Relaxed surfaces of IrCu (R-3m)

Miller indices refer to the conventional cell with roughly a = 2.6 Å, c = 12.9 Å. A slab's termination, or an adsorbate's site, needn't be the most stable one. Unless it was free, the lattice is the bulk crystal's, which may come from another functional.

A (0001) slab (2 Cu and 2 Ir atoms), relaxed in RPBE with the first 2 atoms held:
4
Lattice="2.7058 0 0 -1.3529 2.3433 0 0 0 20.8129" pbc="T T F"
Cu 0 0 5.931
Ir 1.353 0.781 8.074
Cu 0 1.562 10.255
Ir 0 0 12.391

A (0001) slab with H added as an adsorbate (8 Cu, 1 H and 8 Ir atoms), relaxed in RPBE with the first 8 atoms held:
17
Lattice="5.4115 0 0 -2.7058 4.6865 0 0 0 20.8129" pbc="T T F"
Cu 0 0 5.931
Cu 2.706 0 5.931
Cu -1.353 2.343 5.931
Cu 1.353 2.343 5.931
Ir 1.353 0.781 8.074
Ir 4.059 0.781 8.074
Ir 0 3.124 8.074
Ir 2.706 3.124 8.074
Cu 1.353 3.905 10.22
Cu 0.011 1.556 10.251
Cu 2.695 1.556 10.251
Cu -1.353 3.918 10.251
Ir -1.353 2.343 12.339
Ir 1.353 2.399 12.406
Ir 0.048 4.659 12.406
Ir 2.658 4.659 12.406
H 1.353 0.781 13.36

A (0001) slab with H added as an adsorbate (8 Cu, 1 H and 8 Ir atoms), relaxed in RPBE with the first 8 atoms held:
17
Lattice="5.4115 0 0 -2.7058 4.6865 0 0 0 20.8129" pbc="T T F"
Cu 0 0 5.931
Cu 2.706 0 5.931
Cu -1.353 2.343 5.931
Cu 1.353 2.343 5.931
Ir 1.353 0.781 8.074
Ir 4.059 0.781 8.074
Ir 0 3.124 8.074
Ir 2.706 3.124 8.074
Cu 2.706 1.562 10.236
Cu 0 1.544 10.25
Cu -1.369 3.915 10.25
Cu 1.369 3.915 10.25
Ir 2.706 0.006 12.353
Ir 1.358 2.341 12.353
Ir 4.054 2.341 12.353
Ir 0 0 12.709
H 0 0 14.279

A (0001) slab with CO added as an adsorbate (1 C, 8 Cu, 8 Ir and 1 O atoms), relaxed in RPBE with the first 8 atoms held:
18
Lattice="5.4115 0 0 -2.7058 4.6865 0 0 0 20.8129" pbc="T T F"
Cu 0 0 5.931
Cu 2.706 0 5.931
Cu -1.353 2.343 5.931
Cu 1.353 2.343 5.931
Ir 1.353 0.781 8.074
Ir 4.059 0.781 8.074
Ir 0 3.124 8.074
Ir 2.706 3.124 8.074
Cu 2.706 1.562 10.225
Cu 0.001 1.533 10.251
Cu -1.377 3.92 10.252
Cu 1.378 3.92 10.252
Ir 2.707 0.008 12.336
Ir 1.361 2.339 12.335
Ir 4.054 2.339 12.336
Ir 0.002 0 12.733
C -2.704 4.684 14.553
O -2.703 4.683 15.716

A (0001) slab with CO added as an adsorbate (1 C, 8 Cu, 8 Ir and 1 O atoms), relaxed in RPBE with the first 8 atoms held:
18
Lattice="5.4115 0 0 -2.7058 4.6865 0 0 0 20.8129" pbc="T T F"
Cu 0 0 5.931
Cu 2.706 0 5.931
Cu -1.353 2.343 5.931
Cu 1.353 2.343 5.931
Ir 1.353 0.781 8.074
Ir 4.059 0.781 8.074
Ir 0 3.124 8.074
Ir 2.706 3.124 8.074
Cu -0.012 1.555 10.23
Cu 2.717 1.556 10.23
Cu 1.353 3.919 10.23
Cu -1.353 3.905 10.293
Ir 1.353 2.344 12.265
Ir 2.747 0.024 12.466
Ir 5.37 0.025 12.466
Ir 4.058 2.297 12.467
C -1.353 3.905 13.84
O -1.355 3.907 15.036

A (0001) slab with CO added as an adsorbate (1 C, 8 Cu, 8 Ir and 1 O atoms), relaxed in RPBE with the first 8 atoms held:
18
Lattice="5.4115 0 0 -2.7058 4.6865 0 0 0 20.8129" pbc="T T F"
Cu 0 0 5.931
Cu 2.706 0 5.931
Cu -1.353 2.343 5.931
Cu 1.353 2.343 5.931
Ir 1.353 0.781 8.074
Ir 4.059 0.781 8.074
Ir 0 3.124 8.074
Ir 2.706 3.124 8.074
Cu 1.353 3.906 10.23
Cu 0.023 1.549 10.253
Cu 2.684 1.549 10.253
Cu -1.352 3.931 10.253
Ir -1.352 2.343 12.293
Ir 1.354 2.387 12.462
Ir 0.039 4.664 12.462
Ir 2.668 4.664 12.462
C 1.354 0.782 13.847
O 1.353 0.781 15.042
